Relaxed crystal structures

Na3Cu2FeO6 (C2/m), relaxed in r2SCAN+U:
{"group": "C2/m", "cell": {"a": 13.657, "b": 2.994, "c": 6.305, "beta": 107.68}, "sites": [["Na", "2a", 0, 0, 0], ["Na", "4i", 0.3319, 0, 0.6688], ["Cu", "4i", 0.3328, 0, 0.1659], ["Fe", "2c", 0, 0, 0.5], ["O", "4i", 0.1572, 0, 0.6118], ["O", "4i", 0.1786, 0, 0.054], ["O", "4i", 0.4898, 0, 0.2735]]}

Li3Cu2FeO6 (C2/m), relaxed in r2SCAN+U:
{"group": "C2/m", "cell": {"a": 12.736, "b": 2.912, "c": 5.837, "beta": 103.79}, "sites": [["Li", "2a", 0, 0, 0], ["Li", "4i", 0.3293, 0, 0.6666], ["Cu", "4i", 0.333, 0, 0.165], ["Fe", "2c", 0, 0, 0.5], ["O", "4i", 0.1642, 0, 0.5975], ["O", "4i", 0.1727, 0, 0.0703], ["O", "4i", 0.4959, 0, 0.257]]}

Li3CuFe2O6 (C2/m), relaxed in r2SCAN+U:
{"group": "C2/m", "cell": {"a": 12.817, "b": 2.934, "c": 5.877, "beta": 103.62}, "sites": [["Li", "2a", 0, 0, 0], ["Li", "4i", 0.3381, 0, 0.6677], ["Fe", "4i", 0.3341, 0, 0.1713], ["Cu", "2c", 0, 0, 0.5], ["O", "4i", 0.1614, 0, 0.59], ["O", "4i", 0.1705, 0, 0.0711], ["O", "4i", 0.4963, 0, 0.2647]]}

FeV(BO3)2 (R-3), relaxed in r2SCAN+U:
{"group": "R-3", "cell": {"a": 4.631, "c": 14.532}, "sites": [["Fe", "3a", 0, 0, 0], ["V", "3b", 0, 0, 0.5], ["B", "6c", 0, 0, 0.2498], ["O", "18f", 0.2962, -0.0023, 0.2498]]}

La2FeCrO6 (R-3), relaxed in r2SCAN+U:
{"group": "R-3", "cell": {"a": 5.569, "c": 13.371}, "sites": [["Fe", "3a", 0, 0, 0], ["Cr", "3b", 0, 0, 0.5], ["La", "6c", 0, 0, 0.2504], ["O", "18f", 0.4309, -0.0034, 0.2495]]}
